Relaxed point defects in La2CO5 (C2/c)

Each is one defect in a periodic cell, named by the atoms that it adds and removes. Nearby atoms may have rearranged, and its site needn't be the most stable one. Unless it was free, the lattice is the bulk crystal's, which may come from another functional.

One La vacancy (C18La35O90, net moment 1 μB), relaxed in r2SCAN:
143
Lattice="-12.2338 0 0.0002 18.3507 -10.5953 -0.0004 -16.3077 0 15.9834" pbc="T T T"
O 5.094 -7.659 0.828
O -1.044 -4.114 0.826
O 1.01 -7.626 0.947
O 3.06 -4.129 0.941
O -7.165 -0.584 0.856
O 9.176 -7.663 0.96
O -5.097 -4.116 0.966
O -11.229 -0.565 0.96
O -3.049 -0.591 0.965
La 5.092 -9.97 1.505
La 9.187 -10.008 1.522
La 3.097 -6.498 1.455
La 7.117 -6.499 1.535
La -1.044 -6.445 1.493
La -3.039 -2.953 1.513
La -7.142 -2.912 1.512
La 0.987 -2.944 1.528
La 13.221 -10.011 1.554
O 11.205 -9.056 2.893
O 3.271 -8.696 2.864
O 6.807 -8.647 2.943
O 5.091 -5.562 2.871
O -2.818 -5.155 2.905
O 0.699 -5.117 2.886
O -1.019 -2.062 2.912
O -9 -1.654 2.878
O -5.329 -1.634 2.864
O 2.406 -6.101 3.88
O 1.663 -9.65 4.036
O 8.481 -9.607 4.012
C 2.765 -9.001 4.002
C 7.369 -8.969 4.05
C -1.001 -8.421 4.011
O -0.986 -7.144 4.006
O -4.484 -6.112 3.996
C -3.375 -5.476 4.01
C 1.292 -5.459 3.953
C -7.136 -4.947 3.995
O -7.128 -3.668 4.006
O -10.602 -2.654 4.029
O -3.684 -2.584 3.99
C -9.51 -1.989 4.009
C -4.792 -1.945 3.991
C -13.263 -1.4 4.006
O -13.282 -0.123 3.972
O -0.983 -9.035 5.145
O 3.322 -8.665 5.118
O -7.149 -5.575 5.126
O 0.841 -5.199 5.135
O -8.957 -1.679 5.131
O -5.333 -1.632 5.115
O 6.856 -8.672 5.201
O -2.862 -5.182 5.162
O -13.254 -1.975 5.167
La 2.959 -6.415 6.247
La 9.2 -10.02 6.431
La 5.086 -10.146 6.488
La 0.982 -10.03 6.48
La -4.988 -6.398 6.494
La -1.025 -6.444 6.512
La -11.245 -2.956 6.519
La -7.136 -2.905 6.473
La -3.056 -2.944 6.465
O -3.018 -7.654 6.981
O -5.135 -4.052 6.989
O -15.372 -0.589 6.991
O -11.187 -0.624 6.979
O -7.126 -0.597 7.126
O 1.113 -7.555 7.164
O -9.215 -4.248 7.169
O -0.998 -4.132 7.167
O 4.909 -7.543 7.302
O -7.983 -7.167 8.395
O 5.074 -10.398 8.75
O -3.079 -9.993 8.809
O -4.773 -6.259 8.755
O -15.308 -2.934 8.838
O 0.955 -9.989 8.909
O -7.18 -2.898 8.907
O -1.04 -6.517 8.951
O -11.191 -2.9 8.956
La -3.145 -7.67 9.531
La -5.086 -4.127 9.531
La -19.423 -0.559 9.528
La -15.279 -0.593 9.535
La -11.238 -0.501 9.526
La 0.888 -7.747 9.595
La -13.297 -4.095 9.554
La -9.157 -3.952 9.607
O -1.199 -8.949 10.833
O -10.928 -5.457 10.783
O -9.16 -1.563 10.834
O 2.818 -8.65 10.851
O -7.434 -5.195 10.858
O -3.019 -5.023 10.901
O -17.147 -1.87 10.856
O -13.489 -1.941 10.909
O -4.79 -9.004 10.963
C -11.443 -5.155 11.941
O 3.228 -10.493 11.994
C 3.03 -9.22 11.964
C -5.433 -8.634 12.013
C -0.763 -8.602 11.999
O -6.519 -8.006 11.968
O 0.26 -7.835 12.035
O -3.006 -6.943 11.995
C -3.018 -5.664 12.011
C -6.823 -5.08 11.964
O -5.619 -4.617 11.972
O -12.547 -4.513 11.969
C -9.231 -2.099 12.01
C -17.669 -1.567 11.989
C -12.916 -1.615 12.009
O -11.801 -0.99 11.975
O -18.776 -0.927 12.008
O -9.36 -3.369 12.067
O -10.882 -5.477 13.044
O -1.295 -8.996 13.088
O -9.212 -8.593 13.099
O -7.354 -5.37 13.109
O -17.117 -1.885 13.108
O -21.404 -1.418 13.087
O -4.93 -8.926 13.203
O -15.259 -5.063 13.151
O -13.425 -1.899 13.159
La -11.158 -7.635 14.428
La -7.143 -7.648 14.381
La -17.31 -4.11 14.418
La -23.436 -0.551 14.441
La -3.083 -7.682 14.457
La -9.166 -4.166 14.483
La -13.266 -4.103 14.46
La -19.398 -0.569 14.48
La -15.282 -0.607 14.452
O 1.016 -10.018 15.03
O -13.242 -6.47 15.019
O -5.105 -6.473 15.041
O -19.389 -2.924 15.037
O -7.162 -10.001 15.056
O -9.152 -6.472 15.14
O -11.202 -2.963 15.053
O -15.273 -2.93 15.14
O -3.046 -9.997 15.172
